Relaxed structures from a DFT study of SiH3SiH2SiH2 adsorbed on Si-terminated IrSi(011) (axes b < a < c)

They can include metastable forms and reference structures, such as a clean host or a free molecule. Learned potentials proposed many of the starting structures, and made any amorphous part.

A slab (H7Ir48Si51), relaxed in rev-vdW-DF2 with the first 48 atoms held:
106
Lattice="13.176 0 0 -5.5698 11.9409 0 0 0 25" pbc="T T F"
Si 6.923 2.416 6
Si -0.296 2.818 6
Si 2.237 5.401 6
Si 8.194 5.803 6
Si -2.449 8.386 6
Si 3.507 8.788 6
Si 6.04 11.371 6
Si -1.179 11.774 6
Ir 0.398 0.6 6.788
Ir 4.62 2.107 6.788
Ir 8.888 3.585 6.788
Ir -0.066 5.092 6.788
Ir 4.201 6.571 6.788
Ir 8.423 8.078 6.788
Ir -0.485 9.556 6.788
Ir 3.737 11.063 6.788
Ir 6.696 0.194 7.05
Ir 10.963 1.672 7.05
Ir 2.009 3.179 7.05
Ir 6.277 4.657 7.05
Ir -2.677 6.164 7.05
Ir 1.59 7.643 7.05
Ir 5.812 9.15 7.05
Ir -3.096 10.628 7.05
Si 2.703 0.961 7.837
Si 8.66 1.364 7.837
Si 11.193 3.947 7.837
Si 3.973 4.349 7.837
Si 6.506 6.932 7.837
Si -0.713 7.334 7.837
Si 1.82 9.917 7.837
Si 7.777 10.319 7.837
Si 12.434 0.724 8.916
Si 5.215 1.126 8.916
Si 7.747 3.709 8.916
Si 0.528 4.111 8.916
Si 3.061 6.694 8.916
Si 9.018 7.096 8.916
Si -1.625 9.68 8.916
Si 4.331 10.082 8.916
Ir 10.131 0.415 9.704
Ir 1.222 1.894 9.704
Ir 5.444 3.401 9.704
Ir 9.712 4.879 9.704
Ir 0.758 6.386 9.704
Ir 5.025 7.864 9.704
Ir -3.929 9.371 9.704
Ir 0.339 10.849 9.704
Ir 7.534 1.498 9.916
Ir -1.375 2.984 9.919
Ir 2.832 4.48 9.902
Ir 7.101 5.957 9.912
Ir -1.843 7.48 9.916
Ir 2.434 8.968 9.923
Ir 6.644 10.454 9.948
Ir -2.261 11.933 9.915
Si 3.517 2.277 10.747
Si 9.504 2.656 10.75
Si -1.166 5.264 10.742
Si 7.34 8.229 10.709
Si 0.149 8.625 10.736
Si -4.543 11.613 10.744
Si 4.778 5.644 10.794
Si 2.649 11.214 10.82
Si 0.13 2.176 11.883
Si 6.156 2.495 11.872
Si 8.604 5.15 11.877
Si 1.49 5.526 11.877
Si 3.91 8.172 11.861
Si -3.227 8.504 11.863
Si -0.756 11.124 11.862
Si 5.257 11.49 11.863
Ir 6.892 0.273 12.604
Ir 10.991 1.864 12.606
Ir 2.19 3.316 12.601
Ir 6.304 4.846 12.609
Ir -2.523 6.283 12.587
Ir 1.626 7.873 12.596
Ir -3.046 10.843 12.61
Ir 5.944 9.305 12.697
Ir 4.214 1.359 12.811
Ir 8.383 2.898 12.817
Ir -0.469 4.363 12.807
Ir 8.012 7.359 12.801
Ir -1.004 8.867 12.772
Ir 7.514 11.868 12.798
Ir 3.711 5.94 12.947
Ir 3.324 10.29 13.234
Si 1.874 1.094 13.418
Si 4.441 3.639 13.417
Si 10.366 4.07 13.401
Si -0.267 6.652 13.399
Si 5.738 7.031 13.384
Si 8.284 9.63 13.414
Si 9.101 0.706 13.471
Si 0.88 10.068 13.537
Si 5.105 9.869 14.795
H 3.119 6.047 14.861
H 0.895 9.752 15.21
Si 2.506 9.3 15.288
H 5.611 11.007 15.622
Si 2.389 7.005 15.836
H 4.893 8.743 15.799
H 0.97 6.532 15.92
H 2.693 10.093 16.557
H 3.059 6.772 17.162

A slab (H7Ir48Si51), relaxed in rev-vdW-DF2 with the first 48 atoms held:
106
Lattice="13.176 0 0 -5.5698 11.9409 0 0 0 25" pbc="T T F"
Si 6.923 2.416 6
Si -0.296 2.818 6
Si 2.237 5.401 6
Si 8.194 5.803 6
Si -2.449 8.386 6
Si 3.507 8.788 6
Si 6.04 11.371 6
Si -1.179 11.774 6
Ir 0.398 0.6 6.788
Ir 4.62 2.107 6.788
Ir 8.888 3.585 6.788
Ir -0.066 5.092 6.788
Ir 4.201 6.571 6.788
Ir 8.423 8.078 6.788
Ir -0.485 9.556 6.788
Ir 3.737 11.063 6.788
Ir 6.696 0.194 7.05
Ir 10.963 1.672 7.05
Ir 2.009 3.179 7.05
Ir 6.277 4.657 7.05
Ir -2.677 6.164 7.05
Ir 1.59 7.643 7.05
Ir 5.812 9.15 7.05
Ir -3.096 10.628 7.05
Si 2.703 0.961 7.837
Si 8.66 1.364 7.837
Si 11.193 3.947 7.837
Si 3.973 4.349 7.837
Si 6.506 6.932 7.837
Si -0.713 7.334 7.837
Si 1.82 9.917 7.837
Si 7.777 10.319 7.837
Si 12.434 0.724 8.916
Si 5.215 1.126 8.916
Si 7.747 3.709 8.916
Si 0.528 4.111 8.916
Si 3.061 6.694 8.916
Si 9.018 7.096 8.916
Si -1.625 9.68 8.916
Si 4.331 10.082 8.916
Ir 10.131 0.415 9.704
Ir 1.222 1.894 9.704
Ir 5.444 3.401 9.704
Ir 9.712 4.879 9.704
Ir 0.758 6.386 9.704
Ir 5.025 7.864 9.704
Ir -3.929 9.371 9.704
Ir 0.339 10.849 9.704
Ir 7.532 1.498 9.909
Ir -1.375 2.984 9.917
Ir 2.835 4.489 9.912
Ir 7.109 5.958 9.907
Ir -1.844 7.478 9.918
Ir 2.433 8.963 9.926
Ir -2.262 11.931 9.913
Ir 6.642 10.451 9.953
Si 3.513 2.276 10.745
Si 9.501 2.656 10.746
Si -1.171 5.263 10.747
Si 4.808 5.643 10.745
Si 7.338 8.231 10.713
Si 0.148 8.62 10.741
Si -4.543 11.612 10.742
Si 2.653 11.21 10.814
Si 0.118 2.169 11.884
Si 6.148 2.486 11.869
Si 8.606 5.149 11.88
Si 1.458 5.52 11.883
Si 3.9 8.176 11.869
Si -3.235 8.492 11.866
Si -0.767 11.113 11.863
Si 5.247 11.476 11.868
Ir 6.887 0.269 12.574
Ir 10.98 1.858 12.595
Ir 2.176 3.3 12.598
Ir 6.301 4.833 12.584
Ir -2.528 6.281 12.599
Ir 1.623 7.862 12.61
Ir -3.058 10.832 12.605
Ir 5.927 9.293 12.726
Ir 4.207 1.35 12.804
Ir 8.375 2.895 12.812
Ir -0.481 4.357 12.814
Ir 3.7 5.901 12.82
Ir 7.994 7.352 12.802
Ir -1.008 8.859 12.775
Ir 7.503 11.857 12.79
Ir 3.317 10.298 13.253
Si 1.864 1.084 13.412
Si 4.427 3.635 13.408
Si 10.357 4.063 13.404
Si -0.271 6.646 13.422
Si 5.696 7.007 13.37
Si 8.273 9.62 13.418
Si 9.088 0.707 13.464
Si 0.881 10.065 13.521
Si 5.101 9.9 14.819
H 0.84 9.907 15.206
H 3.055 6.339 15.434
Si 2.458 9.508 15.384
H 5.624 11.069 15.59
H 4.88 8.825 15.871
H 0.786 6.899 16.142
Si 2.223 7.313 16.213
H 2.616 10.463 16.537
H 2.658 7.297 17.648

A slab (H7Ir48Si51), relaxed in rev-vdW-DF2 with the first 48 atoms held:
106
Lattice="13.176 0 0 -5.5698 11.9409 0 0 0 25" pbc="T T F"
Si 6.923 2.416 6
Si -0.296 2.818 6
Si 2.237 5.401 6
Si 8.194 5.803 6
Si -2.449 8.386 6
Si 3.507 8.788 6
Si 6.04 11.371 6
Si -1.179 11.774 6
Ir 0.398 0.6 6.788
Ir 4.62 2.107 6.788
Ir 8.888 3.585 6.788
Ir -0.066 5.092 6.788
Ir 4.201 6.571 6.788
Ir 8.423 8.078 6.788
Ir -0.485 9.556 6.788
Ir 3.737 11.063 6.788
Ir 6.696 0.194 7.05
Ir 10.963 1.672 7.05
Ir 2.009 3.179 7.05
Ir 6.277 4.657 7.05
Ir -2.677 6.164 7.05
Ir 1.59 7.643 7.05
Ir 5.812 9.15 7.05
Ir -3.096 10.628 7.05
Si 2.703 0.961 7.837
Si 8.66 1.364 7.837
Si 11.193 3.947 7.837
Si 3.973 4.349 7.837
Si 6.506 6.932 7.837
Si -0.713 7.334 7.837
Si 1.82 9.917 7.837
Si 7.777 10.319 7.837
Si 12.434 0.724 8.916
Si 5.215 1.126 8.916
Si 7.747 3.709 8.916
Si 0.528 4.111 8.916
Si 3.061 6.694 8.916
Si 9.018 7.096 8.916
Si -1.625 9.68 8.916
Si 4.331 10.082 8.916
Ir 10.131 0.415 9.704
Ir 1.222 1.894 9.704
Ir 5.444 3.401 9.704
Ir 9.712 4.879 9.704
Ir 0.758 6.386 9.704
Ir 5.025 7.864 9.704
Ir -3.929 9.371 9.704
Ir 0.339 10.849 9.704
Ir 7.525 1.492 9.911
Ir -1.383 2.978 9.949
Ir 2.844 4.494 9.919
Ir 7.116 5.97 9.916
Ir -1.847 7.473 9.914
Ir 2.422 8.939 9.904
Ir 6.657 10.475 9.923
Ir -2.268 11.939 9.915
Si 9.484 2.668 10.712
Si -1.173 5.271 10.744
Si 4.822 5.646 10.746
Si 7.312 8.258 10.736
Si 0.136 8.627 10.749
Si 3.518 2.273 10.75
Si 2.65 11.2 10.785
Si -4.574 11.62 10.821
Si 0.144 2.159 11.864
Si 6.16 2.517 11.878
Si 8.631 5.15 11.864
Si 1.478 5.518 11.884
Si 3.939 8.163 11.878
Si -3.215 8.498 11.863
Si -0.781 11.114 11.873
Si 5.317 11.48 11.863
Ir 6.855 0.302 12.607
Ir 2.173 3.288 12.607
Ir 6.322 4.851 12.593
Ir -2.501 6.303 12.611
Ir 1.639 7.866 12.605
Ir 6.009 9.282 12.594
Ir -3.105 10.843 12.603
Ir 11.051 1.859 12.706
Ir 4.213 1.362 12.819
Ir 8.413 2.911 12.804
Ir -0.467 4.365 12.797
Ir 3.713 5.9 12.812
Ir 8.021 7.319 12.773
Ir -0.989 8.874 12.813
Ir 3.368 10.353 12.919
Ir 7.483 11.843 13.242
Si 9.076 0.706 13.379
Si 4.437 3.655 13.403
Si 10.355 4.118 13.416
Si -0.24 6.641 13.418
Si 5.702 7.052 13.403
Si 0.982 10.044 13.418
Si 1.923 1.086 13.471
Si 8.312 9.535 13.535
Si 11.924 1.343 14.804
H 3.8 9.897 14.919
H 8.048 9.414 15.211
Si 6.967 10.688 15.311
H -0.431 2.289 15.618
H 11.001 0.682 15.818
H 5.133 8.119 15.949
Si 4.951 9.605 15.897
H 7.636 11.201 16.562
H 4.49 10.085 17.244

A slab (H7Ir48Si51), relaxed in rev-vdW-DF2 with the first 48 atoms held:
106
Lattice="13.176 0 0 -5.5698 11.9409 0 0 0 25" pbc="T T F"
Si 6.923 2.416 6
Si -0.296 2.818 6
Si 2.237 5.401 6
Si 8.194 5.803 6
Si -2.449 8.386 6
Si 3.507 8.788 6
Si 6.04 11.371 6
Si -1.179 11.774 6
Ir 0.398 0.6 6.788
Ir 4.62 2.107 6.788
Ir 8.888 3.585 6.788
Ir -0.066 5.092 6.788
Ir 4.201 6.571 6.788
Ir 8.423 8.078 6.788
Ir -0.485 9.556 6.788
Ir 3.737 11.063 6.788
Ir 6.696 0.194 7.05
Ir 10.963 1.672 7.05
Ir 2.009 3.179 7.05
Ir 6.277 4.657 7.05
Ir -2.677 6.164 7.05
Ir 1.59 7.643 7.05
Ir 5.812 9.15 7.05
Ir -3.096 10.628 7.05
Si 2.703 0.961 7.837
Si 8.66 1.364 7.837
Si 11.193 3.947 7.837
Si 3.973 4.349 7.837
Si 6.506 6.932 7.837
Si -0.713 7.334 7.837
Si 1.82 9.917 7.837
Si 7.777 10.319 7.837
Si 12.434 0.724 8.916
Si 5.215 1.126 8.916
Si 7.747 3.709 8.916
Si 0.528 4.111 8.916
Si 3.061 6.694 8.916
Si 9.018 7.096 8.916
Si -1.625 9.68 8.916
Si 4.331 10.082 8.916
Ir 10.131 0.415 9.704
Ir 1.222 1.894 9.704
Ir 5.444 3.401 9.704
Ir 9.712 4.879 9.704
Ir 0.758 6.386 9.704
Ir 5.025 7.864 9.704
Ir -3.929 9.371 9.704
Ir 0.339 10.849 9.704
Ir 7.523 1.494 9.893
Ir -1.377 2.982 9.921
Ir 2.836 4.487 9.916
Ir 7.11 5.957 9.906
Ir -1.85 7.474 9.91
Ir -2.259 11.927 9.91
Ir 2.429 8.965 9.96
Ir 6.635 10.44 9.958
Si 3.516 2.268 10.733
Si 9.495 2.654 10.737
Si -1.179 5.263 10.734
Si 4.821 5.635 10.721
Si 7.334 8.229 10.717
Si 0.124 8.641 10.727
Si -4.546 11.607 10.736
Si 2.65 11.219 10.791
Si 3.917 8.155 11.841
Si 0.098 2.128 11.879
Si 6.136 2.486 11.859
Si 8.586 5.137 11.885
Si 1.442 5.467 11.87
Si -3.239 8.468 11.872
Si -0.749 11.068 11.871
Si 5.234 11.432 11.868
Ir 6.886 0.283 12.521
Ir 10.954 1.819 12.576
Ir 2.16 3.255 12.576
Ir 6.289 4.819 12.585
Ir -2.546 6.256 12.586
Ir -3.062 10.803 12.584
Ir 1.628 7.744 12.663
Ir 4.204 1.319 12.783
Ir 8.362 2.877 12.8
Ir -0.51 4.316 12.787
Ir 3.702 5.847 12.774
Ir 7.97 7.347 12.802
Ir -0.995 8.831 12.763
Ir 5.897 9.29 12.823
Ir 7.492 11.828 12.783
Ir 3.22 10.223 13.205
Si 9.056 0.66 13.445
Si 1.856 1.05 13.405
Si 4.413 3.603 13.403
Si 10.336 4.032 13.397
Si -0.303 6.598 13.414
Si 5.666 6.991 13.394
Si 8.262 9.604 13.426
Si 0.792 10.174 13.713
Si 2.662 8.332 14.698
Si 5.005 10.212 14.813
H 3.861 7.582 15.213
H 5.503 11.563 15.24
H -0.98 11.753 15.742
H 1.786 8.473 15.913
Si 0.04 10.667 15.891
H 4.952 9.405 16.075
H -0.602 9.498 16.567
H 1.17 11.17 16.734
